Relaxed crystal structures

Rb3MnF7 (P4/mbm), relaxed in r2SCAN+U:
{"group": "P4/mbm", "cell": {"a": 7.988, "c": 5.884}, "sites": [["Rb", "2a", 0, 0, 0], ["Rb", "4h", 0.1895, 0.6895, 0.5], ["Mn", "2d", 0, 0.5, 0], ["F", "2b", 0, 0, 0.5], ["F", "4g", 0.1602, 0.6602, 0], ["F", "8k", 0.388, 0.888, 0.2204]]}

CuMn2F6 (P21/c), relaxed in r2SCAN+U:
{"group": "P2_1/c", "cell": {"a": 4.761, "b": 4.788, "c": 10.778, "beta": 114.08}, "sites": [["Cu", "2a", 0, 0, 0], ["Mn", "4e", 0.3323, 0.0147, 0.3344], ["F", "4e", 0.0294, 0.1802, 0.8436], ["F", "4e", 0.2931, 0.7125, 0.9979], ["F", "4e", 0.3641, 0.2227, 0.1724]]}

CuMn2F6 (Pbcn), relaxed in r2SCAN+U:
{"group": "Pbcn", "cell": {"a": 4.778, "b": 17.05, "c": 5.399}, "sites": [["Cu", "4c", 0, 0.3871, 0.25], ["Mn", "4c", 0, 0.0541, 0.25], ["Mn", "4c", 0, 0.7226, 0.25], ["F", "8d", 0.2556, 0.4616, 0.4057], ["F", "8d", 0.2451, 0.3654, 0.9097], ["F", "8d", 0.2199, 0.3021, 0.405]]}

CuMn2F6 (C2), relaxed in r2SCAN+U:
{"group": "C2", "cell": {"a": 15.887, "b": 8.786, "c": 4.795, "beta": 89.2}, "sites": [["Cu", "2a", 0, 0, 0], ["Cu", "4c", 0.3327, -0.0037, 0.5023], ["Mn", "2a", 0, 0.3636, 0], ["Mn", "4c", 0.1797, 0.8132, -0.0054], ["Mn", "2b", 0, 0.6955, 0.5], ["Mn", "4c", 0.3476, 0.6441, 0.5103], ["F", "4c", 0.9515, 0.1654, 0.7852], ["F", "4c", 0.115, 0.9743, 0.7502], ["F", "4c", 0.9433, 0.8452, 0.7836], ["F", "4c", 0.2732, 0.1517, 0.7226], ["F", "4c", 0.4473, 0.0227, 0.7475], ["F", "4c", 0.2879, 0.8324, 0.73], ["F", "4c", 0.3917, 0.8396, 0.2836], ["F", "4c", 0.2194, 0.9921, 0.2417], ["F", "4c", 0.3816, 0.1581, 0.2798]]}

CuMn2F6 (P42/mnm), relaxed in r2SCAN+U:
{"group": "P4_2/mnm", "cell": {"a": 4.89, "c": 9.534}, "sites": [["Cu", "2a", 0, 0, 0], ["Mn", "4e", 0, 0, 0.3333], ["F", "4f", 0.3082, 0.3082, 0], ["F", "8j", 0.3113, 0.3113, 0.3435]]}

CuMn2F6 (P21/c), relaxed in r2SCAN+U:
{"group": "P2_1/n", "cell": {"a": 7.42, "b": 5.022, "c": 11.671, "beta": 108.17}, "sites": [["Cu", "2a", 0, 0, 0], ["Cu", "2b", 0.5, 0, 0], ["Mn", "4e", 0.6699, 0.0225, 0.3422], ["Mn", "4e", 0.1601, 0.0081, 0.3319], ["F", "4e", 0.6969, 0.8253, 0.9458], ["F", "4e", 0.3824, 0.868, 0.2735], ["F", "4e", 0.0405, 0.807, 0.6025], ["F", "4e", 0.0087, 0.1247, 0.8458], ["F", "4e", 0.6728, 0.1978, 0.1797], ["F", "4e", 0.3504, 0.179, 0.4997]]}

CuMn2F6 (P21/c), relaxed in r2SCAN+U:
{"group": "P2_1/n", "cell": {"a": 7.317, "b": 5.171, "c": 11.639, "beta": 110.39}, "sites": [["Cu", "2a", 0, 0, 0], ["Cu", "2b", 0.5, 0, 0], ["Mn", "4e", 0.6688, 0.0059, 0.3362], ["Mn", "4e", 0.1762, 0.0076, 0.3369], ["F", "4e", 0.7535, 0.8214, 0.9486], ["F", "4e", 0.3857, 0.8533, 0.2644], ["F", "4e", 0.0483, 0.8154, 0.5982], ["F", "4e", 1.012, 0.156, 0.8211], ["F", "4e", 0.6558, 0.1698, 0.1531], ["F", "4e", 0.3554, 0.1832, 0.5025]]}

CuMn2F6 (Pca21), relaxed in r2SCAN+U:
{"group": "Pca2_1", "cell": {"a": 15.796, "b": 4.971, "c": 5.247}, "sites": [["Cu", "4a", 0.8243, 0.7383, 0], ["Mn", "4a", 0.1607, 0.7511, -0.0251], ["Mn", "4a", 0.4885, 0.731, -0.0472], ["F", "4a", 0.9228, 0.5888, 0.1599], ["F", "4a", 0.7188, 0.8847, 0.8943], ["F", "4a", 0.2708, 0.5857, 0.144], ["F", "4a", 0.0478, 0.9108, 0.823], ["F", "4a", 0.5843, 0.5236, 0.1689], ["F", "4a", 0.3771, 0.9557, 0.8396]]}

LiMn2F6 (Pc), relaxed in r2SCAN+U:
{"group": "Pn", "cell": {"a": 4.68, "b": 4.689, "c": 9.509, "beta": 92.12}, "sites": [["Li", "2a", 0, 0.2592, 0], ["Mn", "2a", 0.0257, 0.2438, 0.334], ["Mn", "2a", 0.0143, 0.2498, 0.666], ["F", "2a", 0.2289, 0.0397, 0.1652], ["F", "2a", 0.8045, 0.4643, 0.1704], ["F", "2a", 0.2186, 0.0392, 0.503], ["F", "2a", 0.8221, 0.4365, 0.5135], ["F", "2a", 0.211, 0.0608, 0.8169], ["F", "2a", 0.8261, 0.4486, 0.8362]]}

LiMn2F6 (P321), relaxed in r2SCAN+U:
{"group": "P321", "cell": {"a": 8.686, "c": 4.676}, "sites": [["Li", "1a", 0, 0, 0], ["Li", "2d", "1/3", "2/3", 0.4636], ["Mn", "3e", 0.348, 0, 0], ["Mn", "3f", 0.684, 0, 0.5], ["F", "6g", 0.1094, 0.5682, 0.2611], ["F", "6g", 0.1106, 0.2229, 0.2334], ["F", "6g", 0.2092, 0.7765, 0.7108]]}

CuMn2F6 (P21/c), relaxed in r2SCAN+U:
{"group": "P2_1/c", "cell": {"a": 7.991, "b": 4.789, "c": 5.911, "beta": 90.64}, "sites": [["Cu", "2a", 0, 0, 0], ["Mn", "4e", 0.3258, 0.0021, 0.3423], ["F", "4e", 0.102, 0.2204, 0.3254], ["F", "4e", 0.2194, 0.6847, 0.5435], ["F", "4e", 0.4374, 0.1967, 0.6328]]}
